Relaxed structures: Pm-3n Nb3Ge(110) on Pbcn Mo2C(010)

2 cells of Nb3Ge(110) on 3 of Mo2C(010), with [001] along [001]; the film is strained by +1.4% and −2.5% in the plane and +0.6% along its normal. The learned potential PET-MAD placed the film on the substrate, for up to three pairs of terminations. DFT then relaxed up to 6 Å on each side of the interface, with the rest of the substrate held and the rest of the film rigid, and the same atoms of each slab alone.

The interface (24 C, 16 Ge, 48 Mo and 48 Nb atoms), relaxed in r2SCAN+rVV10:
136
Lattice="0 5.2073 0 -14.1628 0 0 0 0 40.32" pbc="T T F"
C -11.804 3.9 7.403
C -7.083 3.9 7.403
C -2.362 3.9 7.403
Mo -10.554 0.239 7.736
Mo -5.833 0.239 7.736
Mo -1.112 0.239 7.736
Mo -13.056 2.352 7.738
Mo -8.335 2.352 7.738
Mo -3.614 2.352 7.738
C -11.803 1.297 8.934
C -7.082 1.297 8.934
C -2.361 1.297 8.934
Mo -13.065 4.793 8.95
Mo -8.344 4.793 8.95
Mo -3.623 4.793 8.95
Mo -10.54 3.008 8.95
Mo -5.819 3.008 8.95
Mo -1.098 3.008 8.95
Mo -10.654 0.425 10.526
Mo -5.933 0.425 10.526
Mo -1.212 0.425 10.526
Mo -12.952 2.175 10.525
Mo -8.231 2.175 10.525
Mo -3.511 2.175 10.525
C -9.442 3.903 10.535
C -4.721 3.903 10.535
C 0 3.903 10.535
C -9.442 1.301 11.994
C -4.721 1.301 11.994
C 0 1.301 11.994
Mo -10.65 3.016 11.992
Mo -5.929 3.016 11.992
Mo -1.208 3.016 11.992
Mo -12.957 4.793 11.995
Mo -8.236 4.793 11.995
Mo -3.515 4.793 11.995
Mo -10.599 0.447 13.543
Mo -5.879 0.394 13.526
Mo -1.145 0.395 13.543
Mo -13.02 2.223 13.534
Mo -8.287 2.173 13.538
Mo -3.566 2.157 13.544
C -11.802 3.93 13.535
C -7.088 3.89 13.528
C -2.363 3.888 13.538
C -11.813 1.348 15.031
C -7.082 1.28 15.027
C -2.343 1.264 15.031
Mo -5.858 2.973 14.967
Mo -1.156 3.012 15.021
Mo -10.601 3.053 15.006
Mo -3.559 4.747 15.017
Mo -13.019 4.843 15.003
Mo -8.309 4.792 14.977
Mo -5.931 0.267 16.511
Mo -10.605 0.505 16.547
Mo -12.965 2.275 16.546
Mo -1.195 0.488 16.625
Mo -3.568 2.032 16.559
Mo -8.237 2.215 16.559
C -4.718 3.77 16.565
C -9.455 3.947 16.552
C -14.143 3.995 16.564
Mo -5.994 2.766 17.944
Mo -1.276 3.052 17.907
Mo -8.213 4.878 17.94
Mo -10.653 3.047 17.991
Mo -3.47 4.607 18.025
Mo -12.914 5.023 17.95
C -4.798 1.039 18.062
C -9.367 1.414 18.123
C -0.001 1.428 18.177
Nb -10.723 0.474 19.524
Nb -3.612 1.957 19.518
Nb -12.934 2.914 19.509
Nb -5.876 4.867 19.532
Nb -8.237 2.57 19.695
Nb -1.153 0.516 19.883
Nb -1.303 3.093 20.598
Nb -8.333 0.066 20.765
Nb -12.688 0.869 21.289
Nb -5.608 1.78 21.268
Nb -10.959 3.498 21.258
Nb -3.876 4.345 21.257
Ge -2.996 1.559 22.284
Ge -6.442 4.146 22.33
Ge -10.165 1.137 22.384
Ge -13.506 3.712 22.384
Nb -0.312 1.248 23.085
Nb -7.379 1.44 23.122
Nb -9.19 3.81 23.096
Nb -2.139 4.095 23.165
Nb -4.723 0.186 24.093
Nb -11.817 2.507 24.113
Nb -4.779 2.776 24.09
Nb -11.873 5.125 24.105
Nb -9.196 1.35 24.986
Nb -2.115 1.35 24.986
Nb -7.401 3.954 24.981
Nb -0.319 3.954 24.981
Ge -13.61 1.351 25.901
Ge -6.529 1.351 25.901
Ge -10.068 3.954 25.901
Ge -2.987 3.954 25.901
Nb -10.945 1.35 26.82
Nb -3.863 1.35 26.82
Nb -12.737 3.956 26.819
Nb -5.655 3.956 26.819
Nb -8.297 0.053 27.726
Nb -1.215 0.053 27.726
Nb -8.298 2.657 27.727
Nb -1.217 2.657 27.727
Nb -10.944 3.957 28.65
Nb -3.862 3.957 28.65
Nb -12.736 1.353 28.653
Nb -5.655 1.353 28.653
Ge -10.088 1.353 29.54
Ge -3.007 1.353 29.54
Ge -13.593 3.957 29.541
Ge -6.511 3.957 29.541
Nb -9.1 3.957 30.45
Nb -2.018 3.957 30.45
Nb -7.499 1.353 30.453
Nb -0.418 1.353 30.453
Nb -11.837 0.055 31.357
Nb -4.756 0.055 31.357
Nb -11.84 2.659 31.356
Nb -4.759 2.659 31.356
Nb -9.304 1.358 32.356
Nb -2.222 1.358 32.356
Nb -7.29 3.96 32.354
Nb -0.209 3.96 32.354
Ge -13.644 1.356 32.96
Ge -6.562 1.356 32.96
Ge -10.036 3.963 32.958
Ge -2.955 3.963 32.958

The strained slab of Pm-3n Nb3Ge(110) alone (16 Ge and 48 Nb atoms), relaxed in r2SCAN+rVV10:
64
Lattice="0 5.2073 0 -14.1628 0 0 0 0 26.88" pbc="T T F"
Nb -10.705 1.3 6.775
Nb -3.623 1.3 6.775
Nb -12.931 3.905 6.775
Nb -5.849 3.905 6.775
Nb -8.276 2.603 7.704
Nb -1.195 2.603 7.704
Nb -8.277 5.206 7.704
Nb -1.196 5.206 7.704
Nb -12.664 1.301 8.333
Nb -5.583 1.301 8.333
Nb -10.97 3.904 8.332
Nb -3.889 3.904 8.332
Ge -10.075 1.301 9.437
Ge -2.993 1.301 9.437
Ge -13.559 3.904 9.436
Ge -6.478 3.904 9.436
Nb -7.387 1.301 10.289
Nb -0.305 1.301 10.289
Nb -9.167 3.905 10.289
Nb -2.085 3.905 10.289
Nb -11.818 2.603 11.202
Nb -4.736 2.603 11.202
Nb -11.817 5.206 11.201
Nb -4.735 5.206 11.201
Nb -9.174 1.3 12.115
Nb -2.092 1.3 12.115
Nb -7.378 3.904 12.11
Nb -0.297 3.904 12.11
Ge -13.588 1.301 13.03
Ge -6.506 1.301 13.03
Ge -10.046 3.904 13.03
Ge -2.965 3.904 13.03
Nb -10.922 1.3 13.949
Nb -3.841 1.3 13.949
Nb -12.714 3.906 13.948
Nb -5.633 3.906 13.948
Nb -8.274 0.003 14.855
Nb -1.193 0.003 14.855
Nb -8.276 2.607 14.856
Nb -1.195 2.607 14.856
Nb -12.714 1.303 15.782
Nb -5.632 1.303 15.782
Nb -10.921 3.906 15.779
Nb -3.84 3.906 15.779
Ge -10.066 1.303 16.669
Ge -2.985 1.303 16.669
Ge -13.57 3.907 16.671
Ge -6.489 3.907 16.671
Nb -7.477 1.302 17.582
Nb -0.396 1.302 17.582
Nb -9.077 3.907 17.578
Nb -1.996 3.907 17.578
Nb -11.815 0.005 18.486
Nb -4.734 0.005 18.486
Nb -11.818 2.609 18.485
Nb -4.737 2.609 18.485
Nb -9.281 1.308 19.485
Nb -2.2 1.308 19.485
Nb -7.268 3.909 19.483
Nb -0.187 3.909 19.483
Ge -13.621 1.306 20.089
Ge -6.54 1.306 20.089
Ge -10.014 3.913 20.087
Ge -2.933 3.913 20.087

The interface (24 C, 16 Ge, 48 Mo and 48 Nb atoms), relaxed in r2SCAN+rVV10:
136
Lattice="0 5.2073 0 -14.1628 0 0 0 0 40.32" pbc="T T F"
C -11.803 1.304 7.454
C -7.083 1.304 7.454
C -2.362 1.304 7.454
Mo -10.823 3.021 7.676
Mo -6.102 3.021 7.676
Mo -1.382 3.021 7.676
Mo -12.772 4.79 7.677
Mo -8.051 4.79 7.677
Mo -3.33 4.79 7.677
Mo -10.652 0.409 9.048
Mo -5.931 0.409 9.048
Mo -1.21 0.409 9.048
Mo -12.954 2.192 9.049
Mo -8.233 2.192 9.049
Mo -3.513 2.192 9.049
C -14.161 3.905 8.984
C -9.44 3.905 8.984
C -4.719 3.905 8.984
C -9.443 1.301 10.53
C -4.722 1.301 10.53
C -0.001 1.301 10.53
Mo -10.64 3.012 10.503
Mo -5.919 3.012 10.503
Mo -1.198 3.012 10.503
Mo -12.967 4.797 10.505
Mo -8.246 4.797 10.505
Mo -3.526 4.797 10.505
Mo -10.597 0.409 12.048
Mo -5.876 0.409 12.048
Mo -1.155 0.409 12.048
Mo -13.008 2.193 12.049
Mo -8.287 2.193 12.049
Mo -3.566 2.193 12.049
C -11.802 3.904 12.041
C -7.081 3.904 12.041
C -2.36 3.904 12.041
C -11.802 1.304 13.517
C -7.066 1.314 13.522
C -2.365 1.298 13.533
Mo -10.594 3.023 13.521
Mo -5.869 3.037 13.526
Mo -1.152 3.004 13.514
Mo -13.004 4.781 13.534
Mo -8.293 4.82 13.501
Mo -3.559 4.79 13.527
Mo -8.23 2.237 15.045
Mo -5.927 0.44 15.077
Mo -1.209 0.371 15.063
Mo -10.641 0.454 15.068
Mo -12.961 2.146 15.072
Mo -3.505 2.201 15.079
C -9.438 3.944 15.053
C -4.718 3.922 15.075
C -0.005 3.866 15.063
C -14.142 1.243 16.546
C -4.736 1.318 16.538
C -9.413 1.371 16.543
Mo -1.199 2.949 16.544
Mo -12.951 4.726 16.549
Mo -8.211 4.898 16.485
Mo -10.639 3.057 16.555
Mo -5.936 3.092 16.565
Mo -3.518 4.766 16.588
Mo -1.131 0.207 18.006
Mo -10.67 0.425 17.969
Mo -3.523 2.142 18.021
Mo -8.351 2.466 18.031
Mo -5.86 0.563 18.117
Mo -12.938 2.07 18.076
C -11.762 3.822 18.134
C -7.146 4.148 18.1
C -2.338 3.79 18.167
Nb -5.954 3.228 19.537
Nb -13.149 4.659 19.541
Nb -8.23 0.379 19.556
Nb -1.139 2.309 19.561
Nb -10.528 2.887 19.725
Nb -3.505 4.8 19.688
Nb -10.758 0.204 20.684
Nb -3.672 2.193 20.728
Nb -6.272 0.97 21.334
Nb -13.311 1.798 21.281
Nb -7.962 3.515 21.306
Nb -0.933 4.447 21.326
Ge -5.403 3.748 22.338
Ge -8.857 1.187 22.367
Ge -1.681 1.648 22.421
Ge -12.535 4.212 22.375
Nb -9.769 3.902 23.129
Nb -2.708 4.109 23.132
Nb -4.549 1.237 23.227
Nb -11.58 1.543 23.155
Nb -0.085 0.221 24.138
Nb -7.183 2.569 24.125
Nb -7.118 5.156 24.127
Nb -0.029 2.842 24.154
Nb -9.787 1.399 25.016
Nb -2.705 1.399 25.016
Nb -11.582 4.002 25.022
Nb -4.5 4.002 25.022
Ge -12.454 1.399 25.937
Ge -5.373 1.399 25.937
Ge -8.914 4.003 25.937
Ge -1.833 4.003 25.937
Nb -8.041 1.401 26.855
Nb -0.96 1.401 26.855
Nb -13.33 4.002 26.856
Nb -6.249 4.002 26.856
Nb -10.684 0.102 27.763
Nb -3.603 0.102 27.763
Nb -10.682 2.705 27.762
Nb -3.601 2.705 27.762
Nb -13.329 1.401 28.686
Nb -6.248 1.401 28.686
Nb -8.04 4.005 28.689
Nb -0.959 4.005 28.689
Ge -8.897 1.402 29.577
Ge -1.816 1.402 29.577
Ge -12.474 4.005 29.576
Ge -5.393 4.005 29.576
Nb -11.486 1.402 30.485
Nb -4.404 1.402 30.485
Nb -9.885 4.004 30.488
Nb -2.804 4.004 30.488
Nb -7.145 0.104 31.392
Nb -0.063 0.104 31.392
Nb -7.142 2.707 31.393
Nb -0.06 2.707 31.393
Nb -9.676 1.404 32.39
Nb -2.595 1.404 32.39
Nb -11.689 4.01 32.392
Nb -4.608 4.01 32.392
Ge -12.422 1.407 32.993
Ge -5.341 1.407 32.993
Ge -8.948 4.008 32.996
Ge -1.867 4.008 32.996

The interface (24 C, 16 Ge, 48 Mo and 48 Nb atoms), relaxed in r2SCAN+rVV10:
136
Lattice="0 5.2073 0 -14.1628 0 0 0 0 40.32" pbc="T T F"
C -11.804 3.9 7.139
C -7.083 3.9 7.139
C -2.362 3.9 7.139
Mo -10.554 0.239 7.472
Mo -5.833 0.239 7.472
Mo -1.112 0.239 7.472
Mo -13.056 2.352 7.473
Mo -8.335 2.352 7.473
Mo -3.614 2.352 7.473
C -11.803 1.297 8.669
C -7.082 1.297 8.669
C -2.361 1.297 8.669
Mo -10.54 3.008 8.686
Mo -5.819 3.008 8.686
Mo -1.098 3.008 8.686
Mo -13.065 4.793 8.685
Mo -8.344 4.793 8.685
Mo -3.623 4.793 8.685
Mo -10.654 0.425 10.261
Mo -5.933 0.425 10.261
Mo -1.212 0.425 10.261
Mo -12.952 2.175 10.261
Mo -8.231 2.175 10.261
Mo -3.511 2.175 10.261
C -9.442 3.903 10.27
C -4.721 3.903 10.27
C 0 3.903 10.27
C -9.442 1.301 11.729
C -4.721 1.301 11.729
C 0 1.301 11.729
Mo -10.65 3.016 11.727
Mo -5.929 3.016 11.727
Mo -1.208 3.016 11.727
Mo -12.957 4.793 11.73
Mo -8.236 4.793 11.73
Mo -3.515 4.793 11.73
Mo -10.591 0.406 13.275
Mo -5.875 0.418 13.303
Mo -1.159 0.433 13.263
Mo -13.006 2.172 13.284
Mo -8.286 2.172 13.284
Mo -3.589 2.211 13.267
C -11.797 3.892 13.26
C -7.075 3.898 13.289
C -2.368 3.921 13.266
Mo -1.089 3.028 14.644
C -2.385 1.335 14.732
Mo -10.583 2.97 14.705
Mo -12.997 4.795 14.714
Mo -8.329 4.774 14.72
Mo -3.622 4.822 14.683
C -11.789 1.28 14.796
C -7.078 1.275 14.803
Mo -5.887 3.025 14.777
Mo -1.176 0.471 16.212
Mo -8.274 2.083 16.337
Mo -12.909 2.234 16.335
Mo -3.526 2.255 16.28
C -9.572 3.763 16.305
C -14.077 3.971 16.285
C -4.749 3.962 16.328
Mo -10.694 0.322 16.371
Mo -5.937 0.473 16.393
Mo -1.305 2.988 17.391
Mo -8.225 4.713 17.463
Mo -3.4 4.947 17.53
C -0.035 1.4 17.765
Mo -10.703 2.801 17.811
Mo -5.844 2.982 17.837
Mo -12.971 4.974 17.821
C -9.44 1.14 17.945
C -4.566 1.392 17.905
Nb -8.062 1.969 19.414
Ge -0.445 3.878 19.518
Nb -10.361 4.885 19.479
Nb -1.106 1.231 19.625
Ge -7.104 4.568 19.603
Nb -3.199 3.506 19.668
Nb -4.904 0.653 19.862
Nb -12.453 2.767 20.424
Nb -12.802 0.199 20.821
Nb -5.75 2.92 21.017
Nb -10.009 1.761 21.428
Nb -2.967 1.566 21.7
Nb -8.501 4.312 21.704
Nb -1.379 4.117 21.82
Ge -0.372 1.535 22.577
Ge -7.559 1.655 22.632
Ge -11.05 4.194 22.565
Ge -3.963 4.193 22.593
Nb -11.849 1.585 23.379
Nb -4.824 1.551 23.424
Nb -13.652 4.121 23.437
Nb -6.656 4.224 23.445
Nb -2.186 0.235 24.397
Nb -9.284 0.316 24.379
Nb -2.195 2.827 24.405
Nb -9.317 2.911 24.371
Nb -13.722 1.571 25.29
Nb -6.641 1.571 25.29
Nb -11.927 4.175 25.284
Nb -4.846 4.175 25.284
Ge -11.055 1.572 26.204
Ge -3.974 1.572 26.204
Ge -7.513 4.175 26.205
Ge -0.432 4.175 26.205
Nb -8.389 1.57 27.124
Nb -1.308 1.57 27.124
Nb -10.181 4.177 27.122
Nb -3.1 4.177 27.122
Nb -12.826 0.273 28.009
Nb -5.745 0.273 28.009
Nb -12.824 2.875 28.008
Nb -5.743 2.875 28.008
Nb -10.171 1.572 28.95
Nb -3.09 1.572 28.95
Nb -8.359 4.178 28.974
Nb -1.278 4.178 28.974
Ge -7.525 1.574 29.788
Ge -0.444 1.574 29.788
Ge -11.07 4.177 29.796
Ge -3.988 4.177 29.796
Nb -12.017 1.573 30.722
Nb -4.936 1.573 30.722
Nb -13.655 4.178 30.894
Nb -6.574 4.178 30.894
Nb -9.31 0.289 31.6
Nb -2.229 0.289 31.6
Nb -9.318 2.866 31.598
Nb -2.237 2.866 31.598
Nb -13.782 1.584 32.485
Nb -6.701 1.584 32.485
Nb -11.704 4.177 32.575
Nb -4.622 4.177 32.575
Ge -11.117 1.575 33.243
Ge -4.036 1.575 33.243

The strained slab of Pm-3n Nb3Ge(110) alone (16 Ge and 48 Nb atoms), relaxed in r2SCAN+rVV10:
64
Lattice="0 5.2073 0 -14.1628 0 0 0 0 28" pbc="T T F"
Ge -7.532 4.188 6.907
Ge -0.45 4.186 6.907
Nb -8.116 1.584 7.607
Nb -1.035 1.583 7.607
Nb -10.217 4.19 7.706
Nb -3.135 4.184 7.706
Nb -12.834 0.273 8.588
Nb -5.753 0.274 8.588
Nb -12.833 2.891 8.587
Nb -5.752 2.892 8.587
Nb -10.096 1.582 9.316
Nb -3.014 1.582 9.316
Nb -8.463 4.185 9.451
Nb -1.381 4.185 9.451
Ge -7.526 1.582 10.366
Ge -0.444 1.582 10.366
Ge -11.056 4.186 10.394
Ge -3.975 4.186 10.393
Nb -11.919 1.583 11.209
Nb -4.837 1.582 11.209
Nb -13.713 4.186 11.239
Nb -6.631 4.186 11.239
Nb -9.284 0.288 12.169
Nb -2.203 0.288 12.169
Nb -9.284 2.877 12.169
Nb -2.203 2.877 12.169
Nb -13.725 1.581 13.085
Nb -6.644 1.581 13.085
Nb -11.93 4.185 13.079
Nb -4.848 4.185 13.079
Ge -11.058 1.582 14
Ge -3.976 1.582 14
Ge -7.516 4.185 14
Ge -0.435 4.185 14
Nb -8.392 1.581 14.919
Nb -1.311 1.581 14.919
Nb -10.184 4.187 14.918
Nb -3.103 4.187 14.918
Nb -12.829 0.283 15.804
Nb -5.748 0.283 15.804
Nb -12.827 2.886 15.803
Nb -5.746 2.886 15.803
Nb -10.174 1.582 16.746
Nb -3.092 1.582 16.746
Nb -8.362 4.188 16.769
Nb -1.281 4.188 16.769
Ge -7.528 1.584 17.583
Ge -0.446 1.584 17.583
Ge -11.072 4.187 17.592
Ge -3.991 4.187 17.592
Nb -12.02 1.584 18.517
Nb -4.939 1.584 18.517
Nb -13.658 4.188 18.689
Nb -6.577 4.188 18.689
Nb -9.313 0.299 19.395
Nb -2.232 0.299 19.395
Nb -9.321 2.876 19.393
Nb -2.24 2.876 19.393
Nb -13.785 1.594 20.28
Nb -6.704 1.594 20.28
Nb -11.706 4.188 20.37
Nb -4.625 4.188 20.37
Ge -11.12 1.585 21.038
Ge -4.039 1.585 21.038
